Relaxed crystal structures

WOs2Ir (P2/m), relaxed in r2SCAN:
{"group": "P2/m", "cell": {"a": 4.793, "b": 2.75, "c": 8.766, "beta": 90.06}, "sites": [["W", "2m", 0.8322, 0, 0.1294], ["Ir", "2n", 0.3276, 0.5, 0.1277], ["Os", "2m", 0.1649, 0, 0.3777], ["Os", "2n", 0.6689, 0.5, 0.3783]]}

W5Os2Ir5 (P2/m), relaxed in r2SCAN:
{"group": "P2/m", "cell": {"a": 4.814, "b": 2.76, "c": 26.601, "beta": 90.08}, "sites": [["W", "2m", 0.8274, 0, 0.0421], ["Ir", "2n", 0.3237, 0.5, 0.0419], ["W", "2m", 0.1729, 0, 0.1255], ["Ir", "2n", 0.677, 0.5, 0.126], ["W", "2m", 0.8278, 0, 0.21], ["Ir", "2n", 0.324, 0.5, 0.2097], ["W", "2m", 0.1731, 0, 0.2927], ["Ir", "2n", 0.6756, 0.5, 0.2943], ["W", "2m", 0.8322, 0, 0.3774], ["Ir", "2n", 0.3255, 0.5, 0.3781], ["Os", "2m", 0.1641, 0, 0.4598], ["Os", "2n", 0.6698, 0.5, 0.46]]}

W5RuOsIr5 (P2/m), relaxed in r2SCAN:
{"group": "P2/m", "cell": {"a": 4.812, "b": 2.758, "c": 26.573, "beta": 90.08}, "sites": [["W", "2m", 0.8279, 0, 0.0422], ["Ir", "2n", 0.3242, 0.5, 0.042], ["W", "2m", 0.1733, 0, 0.1256], ["Ir", "2n", 0.6772, 0.5, 0.1262], ["W", "2m", 0.8285, 0, 0.2103], ["Ir", "2n", 0.3248, 0.5, 0.2101], ["W", "2m", 0.1744, 0, 0.293], ["Ir", "2n", 0.6769, 0.5, 0.2948], ["W", "2m", 0.8336, 0, 0.3781], ["Ir", "2n", 0.3253, 0.5, 0.3783], ["Ru", "2m", 0.1639, 0, 0.4601], ["Os", "2n", 0.6694, 0.5, 0.4601]]}

WOsIr2 (P2/m), relaxed in PBEsol:
{"group": "P2/m", "cell": {"a": 4.776, "b": 2.737, "c": 8.774, "beta": 90.56}, "sites": [["W", "2m", 0.8348, 0, 0.1287], ["Ir", "2n", 0.3292, 0.5, 0.1234], ["Ir", "2m", 0.1718, 0, 0.3771], ["Os", "2n", 0.6674, 0.5, 0.3749]]}

W2Os3Ir3 (P21/m), relaxed in PBEsol:
{"group": "P2_1/m", "cell": {"a": 4.777, "b": 5.481, "c": 8.746, "beta": 90.1}, "sites": [["W", "2e", 0.8337, 0.25, 0.1281], ["W", "2e", 0.8344, 0.75, 0.1295], ["Ir", "4f", 0.3295, 0.0009, 0.1262], ["Ir", "2e", 0.1675, 0.25, 0.3779], ["Os", "2e", 0.1692, 0.75, 0.3771], ["Os", "4f", 0.6682, -0.0009, 0.3768]]}

W14Os3Ir15 (P21/m), relaxed in r2SCAN:
{"group": "P2_1/m", "cell": {"a": 4.819, "b": 5.524, "c": 35.508, "beta": 90.04}, "sites": [["W", "2e", 0.8273, 0.25, 0.0315], ["W", "2e", 0.8273, 0.75, 0.0314], ["Ir", "4f", 0.3233, 0, 0.0314], ["W", "2e", 0.1732, 0.25, 0.0941], ["W", "2e", 0.1732, 0.75, 0.0942], ["Ir", "4f", 0.6774, 0, 0.0942], ["W", "2e", 0.8277, 0.25, 0.1571], ["W", "2e", 0.8277, 0.75, 0.1571], ["Ir", "4f", 0.3241, 0.0001, 0.157], ["W", "2e", 0.1733, 0.25, 0.2197], ["W", "2e", 0.1732, 0.75, 0.2195], ["Ir", "4f", 0.6777, 0, 0.2199], ["W", "2e", 0.8284, 0.25, 0.2829], ["W", "2e", 0.8286, 0.75, 0.2828], ["Ir", "4f", 0.3248, -0.0001, 0.2826], ["W", "2e", 0.1734, 0.25, 0.3443], ["W", "2e", 0.1738, 0.75, 0.345], ["Ir", "4f", 0.6758, 0, 0.346], ["W", "2e", 0.8355, 0.25, 0.4081], ["W", "2e", 0.8359, 0.75, 0.4079], ["Ir", "4f", 0.3269, 0.0013, 0.4084], ["Ir", "2e", 0.1666, 0.25, 0.4699], ["Os", "2e", 0.1684, 0.75, 0.4698], ["Os", "4f", 0.6688, -0.0014, 0.4695]]}

W14Os3Ir15 (Pm), relaxed in r2SCAN:
{"group": "Pm", "cell": {"a": 9.64, "b": 8.874, "c": 5.523, "beta": 90.03}, "sites": [["Os", "1a", 0.0865, 0, 0], ["W", "1a", 0.0882, 0, 0.4987], ["W", "1a", 0.5853, 0, 0.0005], ["W", "1a", 0.5865, 0, 0.4969], ["Os", "1a", 0.3389, 0, 0.2479], ["Ir", "1a", 0.3345, 0, 0.7489], ["Ir", "1a", 0.8376, 0, 0.2466], ["Ir", "1a", 0.8376, 0, 0.7507], ["W", "1b", 0.0867, 0.5, -0.0011], ["W", "1b", 0.0855, 0.5, 0.5], ["W", "1b", 0.5865, 0.5, -0.001], ["Os", "1b", 0.5851, 0.5, 0.4989], ["Ir", "1b", 0.3378, 0.5, 0.2516], ["Ir", "1b", 0.3369, 0.5, 0.7473], ["Ir", "1b", 0.8363, 0.5, 0.2497], ["Ir", "1b", 0.8362, 0.5, 0.7484], ["W", "2c", 0.4135, 0.2477, 0.0016], ["W", "2c", 0.4175, 0.2518, 0.498], ["W", "2c", 0.9177, 0.2475, -0.0009], ["W", "2c", 0.914, 0.2507, 0.499], ["Ir", "2c", 0.1621, 0.2494, 0.2476], ["Ir", "2c", 0.1621, 0.249, 0.7511], ["Ir", "2c", 0.6623, 0.2517, 0.2505], ["Ir", "2c", 0.6621, 0.2513, 0.7471]]}

W14Os3Ir15 (P1), relaxed in r2SCAN:
{"group": "P1", "cell": {"a": 5.521, "b": 5.554, "c": 17.762, "alpha": 89.98, "beta": 89.98, "gamma": 119.86}, "sites": [["W", "1a", 0.086, 0.172, 0.001], ["Os", "1a", 0.5909, 0.1747, -0.0007], ["Os", "1a", 0.5942, 0.6791, 0.0002], ["Ir", "1a", 0.0878, 0.6739, 0.0002], ["W", "1a", 0.4246, 0.8381, 0.1211], ["Os", "1a", 0.9202, 0.8374, 0.1236], ["Ir", "1a", 0.4216, 0.3341, 0.1233], ["Ir", "1a", 0.9178, 0.334, 0.1237], ["W", "1a", 0.088, 0.1709, 0.2465], ["W", "1a", 0.5927, 0.1794, 0.2511], ["Ir", "1a", 0.5945, 0.6815, 0.2466], ["Ir", "1a", 0.0919, 0.6804, 0.2471], ["W", "1a", 0.4194, 0.8333, 0.3724], ["W", "1a", 0.9181, 0.8304, 0.3744], ["Ir", "1a", 0.4166, 0.3299, 0.3728], ["Ir", "1a", 0.9187, 0.3295, 0.3728], ["W", "1a", 0.091, 0.177, 0.499], ["W", "1a", 0.5916, 0.1784, 0.4986], ["Ir", "1a", 0.5932, 0.6818, 0.4988], ["Ir", "1a", 0.0937, 0.6819, 0.4988], ["W", "1a", 0.4187, 0.8325, 0.6245], ["W", "1a", 0.9181, 0.8308, 0.6249], ["Ir", "1a", 0.4162, 0.3281, 0.6245], ["Ir", "1a", 0.9168, 0.328, 0.6244], ["W", "1a", 0.0899, 0.1757, 0.7506], ["W", "1a", 0.5916, 0.1785, 0.7485], ["Ir", "1a", 0.5911, 0.6799, 0.751], ["Ir", "1a", 0.0931, 0.6791, 0.7503], ["W", "1a", 0.424, 0.8384, 0.8779], ["W", "1a", 0.9164, 0.8297, 0.8728], ["Ir", "1a", 0.4173, 0.3275, 0.8765], ["Ir", "1a", 0.9152, 0.3284, 0.8762]]}

WOs3 (Pmmn), relaxed in r2SCAN:
{"group": "Pmmn", "origin": 2, "cell": {"a": 5.517, "b": 4.376, "c": 4.792}, "sites": [["W", "2a", 0.25, 0.25, 0.6621], ["Os", "2b", 0.25, 0.75, 0.3313], ["Os", "4f", -0.0004, 0.25, 0.1647]]}

W2Ru3Os3 (P-3m1), relaxed in PBEsol:
{"group": "P-3m1", "cell": {"a": 5.472, "c": 8.701}, "sites": [["W", "2d", "1/3", "2/3", 0.1263], ["Os", "6i", 0.8336, 0.1664, 0.1255], ["W", "2d", "1/3", "2/3", 0.6237], ["Ru", "6i", 0.8338, 0.1662, 0.6245]]}

WRu2Os (Ama2), relaxed in r2SCAN:
{"group": "Ama2", "cell": {"a": 4.356, "b": 9.512, "c": 5.478}, "sites": [["W", "4b", 0.25, 0.1669, 0], ["Os", "4b", 0.25, 0.9177, 0.2527], ["Ru", "4b", 0.25, 0.9187, 0.7539], ["Ru", "4b", 0.25, 0.6669, 0.0055]]}

WRu2Os (Pmmn), relaxed in r2SCAN:
{"group": "Pmmn", "origin": 2, "cell": {"a": 5.494, "b": 4.353, "c": 4.748}, "sites": [["W", "2a", 0.25, 0.25, 0.6622], ["Os", "2b", 0.25, 0.75, 0.3295], ["Ru", "4f", 0.0002, 0.25, 0.1692]]}

WRu2Os (Cmcm), relaxed in r2SCAN:
{"group": "Cmcm", "cell": {"a": 16.449, "b": 9.499, "c": 4.357}, "sites": [["W", "4c", 0, 0.1658, 0.25], ["W", "8g", 0.3339, 0.1677, 0.25], ["Os", "4c", 0, 0.6669, 0.25], ["Os", "8g", 0.2495, 0.4175, 0.25], ["Ru", "8g", 0.1669, 0.1663, 0.25], ["Ru", "8g", 0.0829, 0.4164, 0.25], ["Ru", "8g", 0.0837, 0.9171, 0.25]]}
